Relaxed structures from a DFT study of gaseous Mo(NCMe)2; name: bis(acetonitrile)molybdenum

They can include metastable forms and fragments. An ion may have rearranged or come apart. Learned potentials proposed many of the starting structures.

The neutral form of Mo(NCMe)2 (4 C, 6 H, 1 Mo and 2 N atoms, quintet), relaxed in ωB97X-D3(BJ):
13
pbc="F F F"
Mo 0 -0.001 0
C -3.343 -2.684 1.958
C -2.307 -1.853 1.352
N -1.491 -1.199 0.875
H -4.311 -2.483 1.477
H -3.42 -2.458 3.032
H -3.09 -3.747 1.83
C 3.343 2.685 -1.958
C 2.307 1.853 -1.352
N 1.491 1.198 -0.876
H 4.335 2.332 -1.642
H 3.272 2.627 -3.054
H 3.213 3.73 -1.642

The cation of Mo(NCMe)2 (4 C, 6 H, 1 Mo and 2 N atoms, charge +1, sextet), relaxed in ωB97X-D3(BJ):
13
pbc="F F F"
Mo -0.001 -0.002 -0.004
C -3.449 -2.628 1.954
C -2.393 -1.824 1.353
N -1.561 -1.19 0.88
H -3.011 -3.311 2.696
H -3.955 -3.211 1.171
H -4.176 -1.966 2.448
C 3.449 2.629 -1.952
C 2.392 1.823 -1.355
N 1.56 1.187 -0.885
H 4.417 2.345 -1.514
H 3.472 2.457 -3.038
H 3.254 3.693 -1.753

The anion of Mo(NCMe)2 (4 C, 6 H, 1 Mo and 2 N atoms, charge -1, quartet), relaxed in ωB97X-D3(BJ):
13
pbc="F F F"
Mo 0.235 -0.407 0.535
C 2.513 -1.845 -2.838
C 2.632 -1.451 -1.375
N 1.71 -1.063 -0.678
H 2.837 -2.89 -2.972
H 1.476 -1.735 -3.218
H 3.188 -1.224 -3.45
C -2.678 2.131 2.463
C -2.196 0.693 2.369
N -1.274 0.307 1.669
H -3.742 2.189 2.18
H -2.092 2.812 1.811
H -2.609 2.483 3.505
